Relaxed structures from a DFT study of an adlayer of NO on Sc/Si-terminated ScSi(010) (axes c < a < b)

They can include metastable forms and reference structures, such as a clean host or a free molecule. Learned potentials proposed many of the starting structures, and made any amorphous part.

A slab (N8O8Sc32Si32), relaxed in rev-vdW-DF2 with the first 32 atoms held:
80
Lattice="10.8048 0 0 -0.896 10.7675 0 0 0 22.5" pbc="T T F"
Sc 0.619 0.673 6
Sc 6.022 0.673 6
Sc 3.096 3.365 6
Sc 8.499 3.365 6
Sc 0.171 6.057 6
Sc 5.574 6.057 6
Sc 2.648 8.749 6
Sc 8.051 8.749 6
Si 3.321 0.673 6.562
Si 8.723 0.673 6.562
Si 0.395 3.365 6.562
Si 5.798 3.365 6.562
Si 2.873 6.057 6.562
Si 8.275 6.057 6.562
Si -0.053 8.749 6.562
Si 5.35 8.749 6.562
Si 4.559 2.019 8.182
Si 9.961 2.019 8.182
Si 1.634 4.711 8.182
Si 7.036 4.711 8.182
Si 4.111 7.403 8.182
Si 9.514 7.403 8.182
Si 1.186 10.095 8.182
Si 6.588 10.095 8.182
Sc 1.858 2.019 8.744
Sc 7.26 2.019 8.744
Sc 4.335 4.711 8.744
Sc 9.738 4.711 8.744
Sc 1.41 7.403 8.744
Sc 6.812 7.403 8.744
Sc 3.887 10.095 8.744
Sc 9.289 10.095 8.744
Sc 9.946 1.993 10.957
Sc 1.704 4.677 10.992
Sc 6.982 4.738 11.001
Sc 9.488 7.425 10.954
Sc 1.205 10.143 11.005
Sc 6.576 10.076 10.996
Sc 4.521 2.029 11.105
Sc 4.143 7.398 11.066
Si 4.353 4.7 11.342
Si 9.765 4.691 11.308
Si 3.913 10.106 11.319
Si 1.456 7.476 11.435
Si 1.827 2.025 11.526
Si 7.212 1.961 11.494
Si 6.822 7.395 11.536
Si 9.289 10.076 11.454
Si 0.201 6.003 12.71
Si 8.454 3.478 12.766
Si 0.511 0.647 13.02
Si 2.884 8.82 13.065
Si 8.039 8.848 13.053
Si 5.57 0.727 13.245
Si 3.165 3.584 13.2
Si 5.297 6.034 13.162
Sc -0.076 8.567 13.926
Sc 8.678 1.003 14.011
Sc 0.279 3.429 14.094
Sc 8.309 6.117 14.07
N 4.321 4.71 14.25
N 3.861 10.029 14.176
Sc 2.508 6.214 14.343
Sc 2.887 0.55 14.423
N 2.26 2.75 14.535
Sc 6.287 3.522 14.516
N 8.61 3.514 14.536
N 0.274 5.713 14.451
N 1.933 8.248 14.507
N 6.629 1.238 14.591
N 6.258 6.661 14.573
Sc 5.697 8.911 14.641
O 10.087 6.736 15.019
O 7.351 0.121 15.246
O 9.561 2.514 15.164
O 1.322 9.375 15.191
O 6.783 5.481 15.289
O 3.769 5.235 15.482
O 4.107 9.639 15.533
O 2.992 2.141 15.581

A slab (N10O10Sc32Si32), relaxed in rev-vdW-DF2 with the first 32 atoms held:
84
Lattice="10.8048 0 0 -0.896 10.7675 0 0 0 22.5" pbc="T T F"
Sc 0.619 0.673 6
Sc 6.022 0.673 6
Sc 3.096 3.365 6
Sc 8.499 3.365 6
Sc 0.171 6.057 6
Sc 5.574 6.057 6
Sc 2.648 8.749 6
Sc 8.051 8.749 6
Si 3.321 0.673 6.562
Si 8.723 0.673 6.562
Si 0.395 3.365 6.562
Si 5.798 3.365 6.562
Si 2.873 6.057 6.562
Si 8.275 6.057 6.562
Si -0.053 8.749 6.562
Si 5.35 8.749 6.562
Si 4.559 2.019 8.182
Si 9.961 2.019 8.182
Si 1.634 4.711 8.182
Si 7.036 4.711 8.182
Si 4.111 7.403 8.182
Si 9.514 7.403 8.182
Si 1.186 10.095 8.182
Si 6.588 10.095 8.182
Sc 1.858 2.019 8.744
Sc 7.26 2.019 8.744
Sc 4.335 4.711 8.744
Sc 9.738 4.711 8.744
Sc 1.41 7.403 8.744
Sc 6.812 7.403 8.744
Sc 3.887 10.095 8.744
Sc 9.289 10.095 8.744
Sc 9.993 1.987 10.927
Sc 1.129 10.095 10.854
Sc 1.579 4.564 10.999
Sc 4.127 7.359 10.96
Sc 6.572 10.164 11.03
Sc 4.578 2.037 11.065
Sc 6.964 4.787 11.058
Sc 9.424 7.346 11.053
Si 7.301 2.102 11.324
Si 9.632 4.626 11.373
Si 4.325 4.672 11.377
Si 1.381 7.306 11.368
Si 9.289 10.093 11.437
Si 1.863 1.952 11.529
Si 3.879 10.147 11.536
Si 6.743 7.435 11.572
N 2.799 7.267 12.612
Si 0.151 5.882 12.841
Si 2.33 8.941 12.8
Si 6.213 0.826 13.038
Si 7.999 8.865 12.955
Si 0.681 0.51 13.089
Si 3.07 3.458 13.127
Si 8.081 3.467 13.26
Si 5.441 5.45 13.439
N 6.968 4.733 13.787
Sc 3.376 0.609 14.115
N 10.353 1.399 14.142
N 7.464 2.011 14.142
N 9.536 4.085 14.106
Sc 4.93 8.883 14.122
Sc -0.156 8.509 14.189
O 4.258 4.451 14.315
O 5.082 6.797 14.343
N 0.447 6.319 14.535
Sc 2.841 6.321 14.494
N 2.011 9.199 14.531
N 5.569 0.264 14.624
N 2.453 2.523 14.574
Sc 8.76 5.969 14.595
N 8.561 9.161 14.638
Sc 5.51 2.695 14.909
Sc 8.656 0.47 15.086
Sc 0.367 3.208 15.053
O 3.091 8.329 15.148
O 1.255 5.3 15.304
O 9.022 7.94 15.335
O 5.748 10.262 15.359
O 3.576 2.134 15.476
O 7.358 2.145 15.627
O 9.372 4.303 15.598
O 10.51 1.286 15.653

A slab (N10O10Sc32Si32), relaxed in rev-vdW-DF2 with the first 32 atoms held:
84
Lattice="10.8048 0 0 -0.896 10.7675 0 0 0 22.5" pbc="T T F"
Sc 0.619 0.673 6
Sc 6.022 0.673 6
Sc 3.096 3.365 6
Sc 8.499 3.365 6
Sc 0.171 6.057 6
Sc 5.574 6.057 6
Sc 2.648 8.749 6
Sc 8.051 8.749 6
Si 3.321 0.673 6.562
Si 8.723 0.673 6.562
Si 0.395 3.365 6.562
Si 5.798 3.365 6.562
Si 2.873 6.057 6.562
Si 8.275 6.057 6.562
Si -0.053 8.749 6.562
Si 5.35 8.749 6.562
Si 4.559 2.019 8.182
Si 9.961 2.019 8.182
Si 1.634 4.711 8.182
Si 7.036 4.711 8.182
Si 4.111 7.403 8.182
Si 9.514 7.403 8.182
Si 1.186 10.095 8.182
Si 6.588 10.095 8.182
Sc 1.858 2.019 8.744
Sc 7.26 2.019 8.744
Sc 4.335 4.711 8.744
Sc 9.738 4.711 8.744
Sc 1.41 7.403 8.744
Sc 6.812 7.403 8.744
Sc 3.887 10.095 8.744
Sc 9.289 10.095 8.744
Sc 9.496 7.46 10.949
Sc 4.577 1.961 11.026
Sc 9.976 1.999 11.035
Sc 7.077 4.732 10.976
Sc 1.651 4.752 11.007
Sc 4.118 7.4 10.961
Sc 1.175 10.069 11.043
Sc 6.57 10.074 11.025
Si 3.891 10.032 11.338
Si 9.265 10.077 11.321
Si 4.406 4.691 11.381
Si 9.814 4.744 11.431
Si 1.846 1.994 11.48
Si 7.257 2.009 11.473
Si 1.459 7.424 11.468
Si 6.855 7.414 11.488
Si 3.143 3.411 12.843
Si 8.547 3.442 12.86
Si 5.526 6.097 12.89
Si 0.016 6.322 12.924
Si 0.439 0.56 13.067
Si 5.885 0.604 13.076
Si 2.547 9.14 13.212
Si 7.853 9.106 13.195
N 9.205 10.1 14.102
N 3.855 10.207 14.114
N 6.69 1.262 14.537
Sc 0.772 3.334 14.472
Sc 6.121 3.419 14.49
N 5.288 5.494 14.533
Sc 3.056 5.949 14.496
Sc 8.36 5.995 14.463
N 1.191 1.135 14.583
Sc 3.343 1.111 14.622
N 3.071 3.528 14.617
N 8.584 3.667 14.616
N 2.367 7.981 14.55
N 7.436 8.062 14.607
Sc 8.856 1.142 14.656
N -0.056 6.183 14.664
Sc -0.22 8.797 15.03
Sc 5.339 9.088 15.122
O 1.068 5.284 15.151
O 1.741 0.011 15.346
O 4.207 2.844 15.329
O 9.706 2.903 15.323
O 6.492 5.235 15.319
O 3.654 7.756 15.277
O 7.198 0.208 15.428
O 8.669 7.746 15.385
O 9.068 10.317 15.526
O 3.706 10.438 15.541

A slab (N10O10Sc32Si32), relaxed in rev-vdW-DF2 with the first 32 atoms held:
84
Lattice="10.8048 0 0 -0.896 10.7675 0 0 0 22.5" pbc="T T F"
Sc 0.619 0.673 6
Sc 6.022 0.673 6
Sc 3.096 3.365 6
Sc 8.499 3.365 6
Sc 0.171 6.057 6
Sc 5.574 6.057 6
Sc 2.648 8.749 6
Sc 8.051 8.749 6
Si 3.321 0.673 6.562
Si 8.723 0.673 6.562
Si 0.395 3.365 6.562
Si 5.798 3.365 6.562
Si 2.873 6.057 6.562
Si 8.275 6.057 6.562
Si -0.053 8.749 6.562
Si 5.35 8.749 6.562
Si 4.559 2.019 8.182
Si 9.961 2.019 8.182
Si 1.634 4.711 8.182
Si 7.036 4.711 8.182
Si 4.111 7.403 8.182
Si 9.514 7.403 8.182
Si 1.186 10.095 8.182
Si 6.588 10.095 8.182
Sc 1.858 2.019 8.744
Sc 7.26 2.019 8.744
Sc 4.335 4.711 8.744
Sc 9.738 4.711 8.744
Sc 1.41 7.403 8.744
Sc 6.812 7.403 8.744
Sc 3.887 10.095 8.744
Sc 9.289 10.095 8.744
Sc 4.092 7.44 10.95
Sc 9.494 7.44 10.95
Sc 4.586 1.98 11.039
Sc 9.988 1.98 11.039
Sc 1.642 4.74 11.012
Sc 7.045 4.74 11.012
Sc 1.189 10.069 11.016
Sc 6.592 10.069 11.016
Si 3.89 10.06 11.313
Si 9.293 10.06 11.313
Si 4.391 4.726 11.421
Si 9.793 4.727 11.421
Si 1.854 1.992 11.483
Si 7.257 1.992 11.483
Si 1.443 7.414 11.472
Si 6.845 7.414 11.471
Si 3.149 3.403 12.858
Si 8.552 3.403 12.858
Si 0.017 6.254 12.927
Si 5.419 6.254 12.926
Si 0.503 0.514 13.072
Si 5.907 0.513 13.072
Si 2.529 9.071 13.171
Si 7.93 9.072 13.171
N 3.893 10.052 14.091
N 9.294 10.053 14.09
Sc 0.752 3.237 14.47
Sc 6.153 3.237 14.468
Sc 2.931 5.931 14.474
Sc 8.334 5.93 14.473
Sc 3.438 1.007 14.63
Sc 8.84 1.009 14.631
N 1.268 1.109 14.583
N 6.67 1.109 14.583
N 3.127 3.567 14.621
N 8.53 3.566 14.621
N 2.129 8.008 14.557
N 7.531 8.008 14.557
N -0.101 6.038 14.66
N 5.302 6.038 14.659
Sc -0.14 8.716 15.021
Sc 5.263 8.715 15.022
O 1.023 5.172 15.172
O 6.425 5.171 15.171
O 4.252 2.802 15.305
O 9.655 2.803 15.306
O 3.33 7.69 15.364
O 8.733 7.69 15.363
O 0.909 10.759 15.354
O 6.312 10.76 15.354
O 3.735 10.276 15.508
O 9.137 10.277 15.507
